Relaxed point defects in Si2BeZnAs4 (P-42c)

Each is one defect in a periodic cell, named by the atoms that it adds and removes. Nearby atoms may have rearranged, and its site needn't be the most stable one. Unless it was free, the lattice is the bulk crystal's, which may come from another functional.

One Zn vacancy (As32Be8Si16Zn7, net moment 1.5 μB), relaxed in r2SCAN:
63
Lattice="-10.9237 0 0 5.4618 5.4618 10.8055 0 21.8473 21.611" pbc="T T T"
Si 0.013 0.018 0.036
As -9.481 1.312 1.423
Si -5.476 2.693 2.712
Si 0.014 2.693 2.691
As -9.539 4.005 4.099
As -4.08 4.01 4.114
As -6.906 4.049 6.664
As -1.442 4.078 6.697
Si -8.193 5.462 8.078
Si -2.731 5.462 8.114
Zn -0.002 8.186 8.106
As -6.898 6.843 9.503
As -1.439 6.843 9.528
As -9.482 9.54 9.511
As -4.018 9.511 9.544
Be -8.189 8.191 10.795
Si -5.458 10.926 10.815
Si -0.004 10.921 10.815
Be -2.732 8.132 10.866
As 1.398 6.909 12.09
As -6.844 9.472 12.095
As -1.384 9.467 12.109
Zn -2.731 10.924 13.507
Zn 2.731 10.924 13.507
As -6.844 12.376 14.919
As -1.384 12.38 14.905
As -9.526 14.938 14.924
Be -2.732 13.715 16.148
Si -5.458 10.921 16.198
Si -0.004 10.926 16.198
Be 2.735 13.657 16.218
As -4.018 12.336 17.469
As 1.442 12.308 17.503
As -6.898 15.004 17.51
As -1.439 15.005 17.486
Zn -0.002 13.661 18.907
Si -2.731 16.386 18.9
Si 2.731 16.386 18.935
Zn -5.46 19.11 18.907
As -6.906 17.798 20.35
As -1.442 17.77 20.317
As -9.485 20.467 20.334
As -4.026 20.466 20.309
Be -2.735 19.118 21.601
Si -5.475 21.83 21.647
Be 2.732 19.177 21.671
As -4.08 17.838 22.9
As 1.384 17.842 22.915
As -1.398 20.4 22.896
As -6.905 20.536 23.034
Si -5.476 19.154 24.302
Si 0.014 19.154 24.323
Zn -2.731 21.847 24.312
As 1.443 20.536 25.591
As -6.905 23.159 25.591
As -1.398 23.295 25.729
Si 0.013 21.83 26.978
Si -5.475 21.865 26.978
Be -8.191 24.518 26.954
Be -2.735 24.576 27.024
As -4.026 23.229 28.316
As 1.439 23.228 28.291
Zn -5.46 24.585 29.718
